Relaxed point defects in HfZr5C4 (C2/m)

Each is one defect in a periodic cell, named by the atoms that it adds and removes. Nearby atoms may have rearranged, and its site needn't be the most stable one. Unless it was free, the lattice is the bulk crystal's, which may come from another functional.

One interstitial Mg atom (C32Hf8MgZr40), relaxed in r2SCAN with the lattice free:
81
Lattice="1.6044 -6.6858 -6.5287 0 -13.3717 0 -14.4484 -26.7434 -0.0087" pbc="T T T"
Hf -5.575 -28.445 -6.511
Hf -5.595 -25.094 -6.519
Hf -5.575 -21.742 -6.511
C -10.553 -40.144 -5.952
C -10.553 -36.787 -5.952
C -10.587 -33.445 -5.999
C -10.587 -30.114 -5.999
C -3.33 -18.408 -5.972
C -3.32 -25.094 -5.938
C -3.314 -21.752 -5.95
C -3.314 -15.063 -5.95
Zr -8.195 -33.513 -5.632
Zr -8.195 -30.046 -5.632
Zr -1.003 -21.757 -5.569
Zr -1.043 -18.408 -5.592
Zr -1.003 -15.059 -5.569
Zr -0.998 -11.722 -5.56
Zr -8.236 -26.76 -5.522
Zr -8.236 -23.427 -5.522
C 1.135 -18.408 -4.95
C -13.21 -41.811 -4.911
C -13.203 -38.465 -4.915
C -13.21 -35.119 -4.911
C -5.952 -30.096 -4.903
C -5.971 -26.764 -4.88
C -5.971 -23.423 -4.88
C -5.952 -20.091 -4.903
Zr -11.219 -31.779 -4.552
Zr -11.009 -38.465 -4.478
Zr -10.991 -35.073 -4.478
Zr -10.991 -28.486 -4.478
Zr -3.768 -26.763 -4.461
Zr -3.768 -23.425 -4.461
Zr -3.751 -20.085 -4.474
Zr -3.751 -16.731 -4.474
Mg -8.801 -31.779 -3.777
Zr -13.637 -40.137 -3.293
Zr -13.637 -36.794 -3.293
Zr -6.401 -28.463 -3.258
Zr -6.388 -25.094 -3.264
Zr -6.401 -21.724 -3.258
Zr 0.76 -16.731 -3.278
Zr 0.76 -6.713 -3.278
Zr -6.203 -18.408 -3.223
Zr -9.025 -26.75 -2.09
Zr -9.025 -23.437 -2.09
Zr -1.826 -18.408 -2.072
Zr -1.823 -15.075 -2.083
Zr -1.831 -11.722 -2.097
Zr -1.823 -8.369 -2.083
Zr -9.045 -30 -1.946
Zr -9.045 -20.187 -1.946
C 0.385 -11.722 -1.666
C -6.819 -26.76 -1.639
C -6.819 -23.427 -1.639
C -6.81 -20.097 -1.608
C -6.81 -16.719 -1.608
C 0.39 -15.069 -1.647
C 0.39 -8.375 -1.647
C 0.399 -5.036 -1.645
Zr -11.822 -35.126 -0.993
Zr -11.786 -31.779 -1.002
Zr -11.822 -28.433 -0.993
Zr -11.817 -25.094 -0.981
Zr -4.574 -20.085 -0.968
Zr -4.574 -16.73 -0.968
Zr -4.587 -13.399 -0.99
Zr -4.587 -10.045 -0.99
C -9.475 -28.411 -0.557
C -9.478 -25.094 -0.616
C -9.475 -21.776 -0.557
C -2.258 -16.741 -0.582
C -2.273 -13.399 -0.61
C -2.273 -10.045 -0.61
C -2.258 -6.703 -0.582
C -9.484 -18.408 -0.527
Hf -14.429 -33.452 -0.015
Hf -14.429 -30.107 -0.015
Hf -7.195 -25.094 -0.008
Hf -0.018 -13.408 -0.045
Hf -0.018 -10.036 -0.045
